Relaxed crystal structures

Sc3InTe6 (R3), relaxed in r2SCAN:
{"group": "R3", "cell": {"a": 7.349, "c": 19.975}, "sites": [["Sc", "3a", 0, 0, 0], ["Sc", "3a", 0, 0, 0.1845], ["Sc", "3a", 0, 0, 0.5054], ["In", "3a", 0, 0, 0.6911], ["Te", "9b", 0.0033, 0.6817, 0.5911], ["Te", "9b", 0.0153, 0.3201, 0.0914]]}

Y3InTe6 (I41/amd), relaxed in r2SCAN:
{"group": "I4_1/amd", "origin": 2, "cell": {"a": 8.863, "c": 37.72}, "sites": [["In", "8e", 0, 0.25, 0.2043], ["Y", "8c", 0, 0, 0], ["Y", "16h", 0, 0.9798, 0.3319], ["Te", "16h", 0, 0.9964, 0.2501], ["Te", "16h", 0, 0.0036, 0.0802], ["Te", "16h", 0, 0.0168, 0.4142]]}

Y3AlTe6 (I41/amd), relaxed in r2SCAN:
{"group": "I4_1/amd", "origin": 2, "cell": {"a": 8.707, "c": 37.143}, "sites": [["Al", "8e", 0, 0.25, 0.205], ["Y", "8c", 0, 0, 0], ["Y", "16h", 0, 0.9838, 0.3317], ["Te", "16h", 0, 1.0067, 0.2483], ["Te", "16h", 0, 0.0006, 0.0808], ["Te", "16h", 0, 0.0033, 0.4157]]}

Y3InTe6 (R3), relaxed in r2SCAN:
{"group": "R3", "cell": {"a": 7.665, "c": 20.768}, "sites": [["Y", "3a", 0, 0, 0], ["Y", "3a", 0, 0, 0.1907], ["Y", "3a", 0, 0, 0.503], ["In", "3a", 0, 0, 0.694], ["Te", "9b", -0.0042, 0.6902, 0.5978], ["Te", "9b", -0.0035, 0.3119, 0.0945]]}

Y3InTe6 (C2/m), relaxed in r2SCAN:
{"group": "C2/m", "cell": {"a": 7.557, "b": 13.085, "c": 7.481, "beta": 109.31}, "sites": [["In", "2b", 0, 0.5, 0], ["Y", "2c", 0, 0, 0.5], ["Y", "4h", 0, 0.6675, 0.5], ["Te", "4i", 0.2586, 0, 0.246], ["Te", "8j", 0.2475, 0.3366, 0.2481]]}

Sc3AlTe6 (R3), relaxed in r2SCAN:
{"group": "R3", "cell": {"a": 7.232, "c": 19.674}, "sites": [["Sc", "3a", 0, 0, 0], ["Sc", "3a", 0, 0, 0.1824], ["Sc", "3a", 0, 0, 0.5005], ["Al", "3a", 0, 0, 0.6834], ["Te", "9b", -0.0043, 0.6858, 0.594], ["Te", "9b", -0.0087, 0.3181, 0.0899]]}

La3AlPo6 (Cmc21), relaxed in r2SCAN:
{"group": "Cmc2_1", "cell": {"a": 12.877, "b": 15.865, "c": 7.676}, "sites": [["La", "8b", 0.1809, 0.0966, 0.42], ["La", "4a", 0, 0.403, 0.3067], ["Al", "4a", 0, 0.203, 0.9622], ["Po", "8b", 0.1693, 0.265, 0.1319], ["Po", "8b", 0.3372, 0.0378, 0.1122], ["Po", "4a", 0, 0.0415, 0.1005], ["Po", "4a", 0, 0.2203, 0.609]]}

Y3InTe6 (Cmc21), relaxed in r2SCAN:
{"group": "Cmc2_1", "cell": {"a": 12.127, "b": 15.047, "c": 7.366}, "sites": [["Y", "8b", 0.1829, 0.0969, 0.42], ["Y", "4a", 0, 0.407, 0.3151], ["In", "4a", 0, 0.2054, 0.9483], ["Te", "8b", 0.1748, 0.2738, 0.1537], ["Te", "8b", 0.3361, 0.0373, 0.1144], ["Te", "4a", 0, 0.0346, 0.1139], ["Te", "4a", 0, 0.222, 0.5734]]}

Y3GaTe6 (Cmc21), relaxed in r2SCAN:
{"group": "Cmc2_1", "cell": {"a": 12.107, "b": 14.947, "c": 7.235}, "sites": [["Y", "8b", 0.1814, 0.0972, 0.42], ["Y", "4a", 0, 0.4057, 0.3109], ["Ga", "4a", 0, 0.2038, 0.9548], ["Te", "8b", 0.1685, 0.2695, 0.1396], ["Te", "8b", 0.336, 0.0378, 0.1129], ["Te", "4a", 0, 0.0402, 0.1032], ["Te", "4a", 0, 0.2198, 0.5946]]}

Y3AlPo6 (Cmc21), relaxed in r2SCAN:
{"group": "Cmc2_1", "cell": {"a": 12.418, "b": 15.388, "c": 7.436}, "sites": [["Y", "8b", 0.1811, 0.0964, 0.42], ["Y", "4a", 0, 0.4066, 0.3032], ["Al", "4a", 0, 0.2052, 0.9578], ["Po", "8b", 0.171, 0.2705, 0.1416], ["Po", "8b", 0.3359, 0.0397, 0.1091], ["Po", "4a", 0, 0.0403, 0.1048], ["Po", "4a", 0, 0.2201, 0.5935]]}

La3InPo6 (Cmc21), relaxed in r2SCAN:
{"group": "Cmc2_1", "cell": {"a": 12.899, "b": 15.962, "c": 7.78}, "sites": [["La", "8b", 0.1823, 0.0958, 0.42], ["La", "4a", 0, 0.4059, 0.3078], ["In", "4a", 0, 0.2044, 0.9569], ["Po", "8b", 0.1755, 0.2692, 0.1493], ["Po", "8b", 0.3369, 0.0387, 0.1115], ["Po", "4a", 0, 0.0352, 0.112], ["Po", "4a", 0, 0.2225, 0.5876]]}

Y3AlPo6 (Cmc21), relaxed in HSEsol:
{"group": "Cmc2_1", "cell": {"a": 12.273, "b": 15.126, "c": 7.32}, "sites": [["Y", "8b", 0.1808, 0.0959, 0.42], ["Y", "4a", 0, 0.4066, 0.3001], ["Al", "4a", 0, 0.2063, 0.9543], ["Po", "8b", 0.1722, 0.2697, 0.1421], ["Po", "8b", 0.3361, 0.0414, 0.1075], ["Po", "4a", 0, 0.04, 0.1033], ["Po", "4a", 0, 0.2222, 0.5872]]}
